Relaxed structures: Rb2CdSnTe4

In Rb2CdSnTe4, every Cd atom was replaced by Ca or Zn. Each began in the structure of Rb2CdSnTe4, and the atoms and the lattice relaxed within its symmetry.

Rb2CdSnTe4 (I-42m), relaxed in PBEsol (VASP):
{"group": "I-42m", "cell": {"a": 8.756, "c": 7.343}, "sites": [["Cd", "2a", 0, 0, 0], ["Rb", "4c", 0, 0.5, 0], ["Sn", "2b", 0, 0, 0.5], ["Te", "8i", 0.1734, 0.1734, 0.741]]}

Rb2CaSnTe4 (I-42m), relaxed in r2SCAN (VASP):
{"group": "I-42m", "cell": {"a": 8.945, "c": 7.788}, "sites": [["Ca", "2a", 0, 0, 0], ["Rb", "4c", 0, 0.5, 0], ["Sn", "2b", 0, 0, 0.5], ["Te", "8i", 0.1744, 0.1744, 0.7184]]}

Rb2CaSnTe4 (I-42m), relaxed in HSE06 (VASP):
{"group": "I-42m", "cell": {"a": 8.979, "c": 7.795}, "sites": [["Ca", "2a", 0, 0, 0], ["Rb", "4c", 0, 0.5, 0], ["Sn", "2b", 0, 0, 0.5], ["Te", "8i", 0.1728, 0.1728, 0.717]]}

Rb2ZnSnTe4 (I-42m), relaxed in PBEsol (VASP):
{"group": "I-42m", "cell": {"a": 8.736, "c": 7.126}, "sites": [["Rb", "4c", 0, 0.5, 0], ["Sn", "2b", 0, 0, 0.5], ["Te", "8i", 0.1684, 0.1684, 0.7579], ["Zn", "2a", 0, 0, 0]]}

Rb2ZnSnTe4 (I-42m), held on the lattice of Rb2CdSnTe4, relaxed in PBEsol (VASP):
{"group": "I-42m", "cell": {"a": 8.756, "c": 7.343}, "sites": [["Rb", "4c", 0, 0.5, 0], ["Sn", "2b", 0, 0, 0.5], ["Te", "8i", 0.1656, 0.1656, 0.7567], ["Zn", "2a", 0, 0, 0]]}

Rb2ZnSnTe4 (I-42m), held on the lattice of Rb2CdSnTe4, relaxed in r2SCAN (VASP):
{"group": "I-42m", "cell": {"a": 8.948, "c": 7.473}, "sites": [["Rb", "4c", 0, 0.5, 0], ["Sn", "2b", 0, 0, 0.5], ["Te", "8i", 0.1613, 0.1613, 0.7546], ["Zn", "2a", 0, 0, 0]]}

Rb2ZnSnTe4 (I-42m), held on the lattice of Rb2CdSnTe4, relaxed in HSE06 (VASP):
{"group": "I-42m", "cell": {"a": 8.976, "c": 7.492}, "sites": [["Rb", "4c", 0, 0.5, 0], ["Sn", "2b", 0, 0, 0.5], ["Te", "8i", 0.16, 0.16, 0.7524], ["Zn", "2a", 0, 0, 0]]}
